Relaxed structures from a DFT study of an adlayer of CH2CHCH2 on Al/Ni-terminated NiAl(110)

They can include metastable forms and reference structures, such as a clean host or a free molecule. Learned potentials proposed many of the starting structures, and made any amorphous part.

A slab (Al32C24H40Ni32), relaxed in rev-vdW-DF2 with the first 32 atoms held:
128
Lattice="9.9787 0 0 -3.3262 9.408 0 0 0 25" pbc="T T F"
Ni 0 0 6
Al 2.495 0 6
Ni 4.989 0 6
Al 7.484 0 6
Al -0.832 2.352 6
Ni 1.663 2.352 6
Al 4.158 2.352 6
Ni 6.652 2.352 6
Ni -1.663 4.704 6
Al 0.832 4.704 6
Ni 3.326 4.704 6
Al 5.821 4.704 6
Al -2.495 7.056 6
Ni 0 7.056 6
Al 2.495 7.056 6
Ni 4.989 7.056 6
Al 0.832 1.176 8.037
Ni 3.326 1.176 8.037
Al 5.821 1.176 8.037
Ni 8.316 1.176 8.037
Ni 0 3.528 8.037
Al 2.495 3.528 8.037
Ni 4.989 3.528 8.037
Al 7.484 3.528 8.037
Al -0.832 5.88 8.037
Ni 1.663 5.88 8.037
Al 4.158 5.88 8.037
Ni 6.653 5.88 8.037
Ni -1.663 8.232 8.037
Al 0.832 8.232 8.037
Ni 3.326 8.232 8.037
Al 5.821 8.232 8.037
Al -0.806 2.342 10.047
Al 4.177 2.333 9.987
Al 0.851 4.685 9.987
Al 5.846 4.694 10.047
Al -2.475 7.037 9.987
Al 2.52 7.046 10.047
Al -0.806 9.398 10.048
Al 4.177 9.389 9.987
Ni 0.036 -0.001 10.113
Ni 1.675 2.316 10.112
Ni 6.689 2.351 10.113
Ni -1.651 4.668 10.111
Ni 3.362 4.703 10.113
Ni 5.001 7.02 10.112
Ni 0.036 7.055 10.113
Ni 1.675 9.372 10.112
Ni 3.317 1.201 11.933
Ni 8.308 1.173 11.887
Ni 4.983 3.525 11.887
Ni -0.01 3.554 11.933
Ni 1.656 5.876 11.887
Ni 6.643 5.905 11.933
Ni -1.67 8.228 11.888
Ni 3.316 8.257 11.933
Al 5.785 1.196 12.064
Al 2.459 3.548 12.064
Al -0.868 5.9 12.064
Al 5.785 8.252 12.064
Al 0.882 1.166 12.383
Al 7.534 3.518 12.384
Al 4.208 5.869 12.383
Al 0.882 8.222 12.384
H 3.495 1.56 13.658
C 4.61 1.868 13.688
H 0.17 3.913 13.657
C 1.284 4.221 13.687
H 6.821 6.265 13.657
C -2.043 6.573 13.687
H 3.496 8.614 13.658
C 4.611 8.922 13.688
H 7.865 0.624 13.796
H 4.538 2.978 13.796
H 1.213 5.331 13.795
H -2.115 7.683 13.796
H 7.029 2.104 14.267
H 3.7 4.458 14.267
H 0.374 6.811 14.268
H -2.952 9.163 14.267
C 0.679 0.808 14.408
C 7.332 3.158 14.408
C 4.005 5.512 14.408
C 0.679 7.864 14.408
H -0.261 1.289 14.706
H 6.392 3.636 14.707
H 3.067 5.993 14.707
H -0.26 8.345 14.706
H 5.592 0.386 15.019
C 5.073 1.342 15.017
H 2.265 2.74 15.021
C 1.746 3.696 15.017
H -1.064 5.089 15.017
C -1.58 6.046 15.015
H 5.593 7.441 15.02
C 5.073 8.398 15.017
H 2.657 0.537 15.389
H -0.669 2.888 15.39
H 5.984 5.237 15.387
H 2.657 7.591 15.39
C 1.609 0.785 15.567
C 8.262 3.136 15.568
C 4.936 5.487 15.566
C 1.608 7.841 15.568
C 4.851 1.933 16.195
C 1.525 4.288 16.194
C -1.799 6.638 16.194
C 4.852 8.989 16.195
H 7.671 0.544 16.288
H 4.344 2.897 16.288
H 1.018 5.252 16.286
H -2.304 7.602 16.287
C 1.251 1.002 16.841
C 7.903 3.353 16.842
C 4.579 5.705 16.841
C 1.25 8.059 16.842
H 0.231 1.279 17.117
H 5.197 1.459 17.117
H 6.882 3.631 17.116
H 1.87 3.815 17.117
H 3.56 5.985 17.117
H -1.455 6.162 17.115
H 0.231 8.337 17.117
H 5.198 8.515 17.117
H 1.985 0.932 17.648
H 8.636 3.285 17.65
H 5.314 5.634 17.647
H 1.984 7.988 17.649

A slab (Al32C24H40Ni32), relaxed in rev-vdW-DF2 with the first 32 atoms held:
128
Lattice="9.9787 0 0 -3.3262 9.408 0 0 0 25" pbc="T T F"
Ni 0 0 6
Al 2.495 0 6
Ni 4.989 0 6
Al 7.484 0 6
Al -0.832 2.352 6
Ni 1.663 2.352 6
Al 4.158 2.352 6
Ni 6.652 2.352 6
Ni -1.663 4.704 6
Al 0.832 4.704 6
Ni 3.326 4.704 6
Al 5.821 4.704 6
Al -2.495 7.056 6
Ni 0 7.056 6
Al 2.495 7.056 6
Ni 4.989 7.056 6
Al 0.832 1.176 8.037
Ni 3.326 1.176 8.037
Al 5.821 1.176 8.037
Ni 8.316 1.176 8.037
Ni 0 3.528 8.037
Al 2.495 3.528 8.037
Ni 4.989 3.528 8.037
Al 7.484 3.528 8.037
Al -0.832 5.88 8.037
Ni 1.663 5.88 8.037
Al 4.158 5.88 8.037
Ni 6.653 5.88 8.037
Ni -1.663 8.232 8.037
Al 0.832 8.232 8.037
Ni 3.326 8.232 8.037
Al 5.821 8.232 8.037
Al 2.478 0.012 10.033
Al 7.494 0.012 10.03
Al 9.144 2.353 10.006
Al 5.816 4.681 9.983
Al 2.482 7.044 9.986
Ni 4.989 7.066 10.044
Ni 4.967 0.056 10.103
Ni 6.62 2.293 10.089
Ni 1.629 2.374 10.122
Al 4.151 2.378 10.09
Ni -1.661 4.739 10.065
Al 0.838 4.729 10.081
Ni 3.327 4.657 10.088
Ni 0.019 7.017 10.087
Al -2.476 7.1 10.072
Ni -3.31 9.4 10.171
Ni 3.256 8.25 11.841
Ni -0.087 3.56 11.939
Ni 6.591 5.867 11.855
Ni 3.207 1.233 11.962
Ni 8.288 1.228 11.951
Al 7.428 3.53 11.985
Al 4.1 5.915 12.002
Al 0.768 8.267 12.019
Ni 5.08 3.678 12.081
Ni 1.753 6.01 12.083
Ni -1.597 8.332 12.092
Al 0.71 1.233 12.215
Al 2.434 3.582 12.165
Al -0.896 5.919 12.184
Al 5.754 8.188 12.163
Al 5.738 1.196 12.305
H 8.379 0.604 13.596
H 3.227 1.498 13.733
H -0.288 3.853 13.831
C 9.363 1.088 13.937
C 3.072 2.623 13.904
C 6.19 3.689 13.909
H 7.218 4.149 13.905
H 6.167 6.317 13.886
C -0.577 8.208 13.94
C -0.384 4.975 13.964
C 2.779 5.946 13.952
H 3.821 6.373 13.957
C 6.109 7.427 14.049
H 0.473 8.618 13.952
H 2.793 8.858 13.96
C 6.008 0.53 14.247
H 6.384 2.656 14.223
H 4.069 2.925 14.24
H 0.639 5.246 14.244
H 9.885 0.196 14.304
H 2.931 4.913 14.293
H -0.418 7.181 14.293
H 7.144 7.666 14.322
H 7.019 0.797 14.574
H 1.053 2.725 14.81
H 1.785 0.572 14.882
H 8.398 2.819 14.922
H 4.93 5.242 14.94
H 1.751 7.684 14.904
C 2.117 2.745 15.042
H 7.751 5.716 15.015
C 8.984 1.92 15.102
C 5.558 4.37 15.092
C 2.147 6.692 15.087
H 4.249 8.156 15.063
C -1.193 8.968 15.072
C -1.261 5.231 15.162
C 5.229 7.707 15.233
H 4.066 0.725 15.353
C 5.145 0.632 15.46
C 2.463 2.852 16.332
C -1.251 8.526 16.335
C 9.238 1.608 16.383
C 5.763 3.988 16.357
C -0.901 4.962 16.422
C 2.101 6.258 16.352
C 5.569 7.46 16.504
H 6.378 3.124 16.615
H 2.495 5.283 16.646
H -0.888 7.537 16.617
C 5.618 0.594 16.714
H -0.197 0.705 16.659
H 3.505 2.86 16.654
H 0.054 4.493 16.66
H 6.528 7.01 16.771
H 6.687 0.501 16.925
H 1.692 2.921 17.103
H 1.66 6.886 17.129
H -1.65 9.164 17.126
H 8.891 2.258 17.189
H 5.298 4.539 17.179
H -1.564 5.204 17.258
H 4.882 7.696 17.321
H 4.94 0.67 17.568

A slab (Al32C24H40Ni32), relaxed in rev-vdW-DF2 with the first 32 atoms held:
128
Lattice="9.9787 0 0 -3.3262 9.408 0 0 0 25" pbc="T T F"
Ni 0 0 6
Al 2.495 0 6
Ni 4.989 0 6
Al 7.484 0 6
Al -0.832 2.352 6
Ni 1.663 2.352 6
Al 4.158 2.352 6
Ni 6.652 2.352 6
Ni -1.663 4.704 6
Al 0.832 4.704 6
Ni 3.326 4.704 6
Al 5.821 4.704 6
Al -2.495 7.056 6
Ni 0 7.056 6
Al 2.495 7.056 6
Ni 4.989 7.056 6
Al 0.832 1.176 8.037
Ni 3.326 1.176 8.037
Al 5.821 1.176 8.037
Ni 8.316 1.176 8.037
Ni 0 3.528 8.037
Al 2.495 3.528 8.037
Ni 4.989 3.528 8.037
Al 7.484 3.528 8.037
Al -0.832 5.88 8.037
Ni 1.663 5.88 8.037
Al 4.158 5.88 8.037
Ni 6.653 5.88 8.037
Ni -1.663 8.232 8.037
Al 0.832 8.232 8.037
Ni 3.326 8.232 8.037
Al 5.821 8.232 8.037
Al 4.179 2.337 9.983
Al 0.853 4.689 9.983
Al -2.474 7.042 9.983
Al 4.179 9.393 9.983
Al -0.811 2.335 10.063
Ni 1.672 2.322 10.11
Ni 6.687 2.344 10.106
Ni 3.361 4.696 10.107
Al 5.842 4.687 10.063
Ni 8.324 4.674 10.11
Ni 0.035 7.048 10.106
Al 2.516 7.039 10.062
Ni 4.998 7.026 10.11
Ni -3.291 9.4 10.107
Al -0.811 9.391 10.063
Ni 1.672 9.378 10.111
Ni 8.283 1.147 11.922
Ni 3.326 1.228 11.915
Ni 4.956 3.499 11.922
Ni -0.001 3.579 11.914
Ni 1.631 5.851 11.921
Ni 6.653 5.932 11.915
Ni -1.696 8.202 11.923
Ni 3.326 8.283 11.914
Al 5.779 1.199 12.073
Al 2.452 3.551 12.074
Al -0.873 5.903 12.073
Al 5.778 8.255 12.074
Al 0.869 1.118 12.302
Al 7.52 3.47 12.303
Al 4.195 5.822 12.302
Al 0.868 8.174 12.304
H 8.031 0.852 13.741
C 4.718 2.066 13.718
H 4.706 3.208 13.74
C 1.39 4.415 13.717
H 1.378 5.557 13.738
C -1.933 6.77 13.719
H -1.945 7.911 13.742
C 4.716 9.119 13.719
H 3.622 1.829 13.806
H 0.293 4.178 13.804
H 6.951 6.532 13.808
H 3.62 8.883 13.806
C 0.853 1.222 14.348
H 1.087 2.295 14.325
C 7.506 3.577 14.348
H 7.746 4.649 14.323
C 4.177 5.927 14.347
H 4.413 7 14.323
C 0.855 8.283 14.349
H 1.097 9.355 14.322
H -0.182 1.159 14.694
H 6.472 3.519 14.694
H 3.143 5.866 14.693
H -0.18 8.229 14.694
H 6.381 1.256 14.987
C 5.361 1.644 15.025
H 3.05 3.606 14.989
C 2.031 3.994 15.025
H -0.265 5.965 14.986
C -1.286 6.346 15.025
H 6.377 8.306 14.989
C 5.359 8.695 15.026
H 2.829 0.726 15.117
H -0.498 3.066 15.114
H 6.153 5.423 15.116
H 2.827 7.769 15.121
C 1.772 0.679 15.361
C 8.423 3.029 15.36
C 5.095 5.383 15.361
C 1.769 7.737 15.365
C 4.783 1.735 16.228
C 1.449 4.086 16.227
C -1.866 6.43 16.229
C 4.779 8.787 16.229
H 3.776 2.123 16.38
H 0.443 4.474 16.376
H 7.105 6.811 16.382
H 3.773 9.175 16.38
C 1.472 0.254 16.599
C 8.123 2.612 16.6
C 4.794 4.966 16.601
C 1.465 7.329 16.608
H 0.449 0.212 16.969
H 7.101 2.581 16.973
H 3.771 4.933 16.972
H 0.441 7.305 16.979
H 5.306 1.385 17.121
H 1.97 3.737 17.122
H -1.34 6.08 17.12
H 5.301 8.436 17.122
H 8.917 2.301 17.283
H 5.587 4.658 17.286
H 2.255 7.02 17.295
H -1.059 9.355 17.282
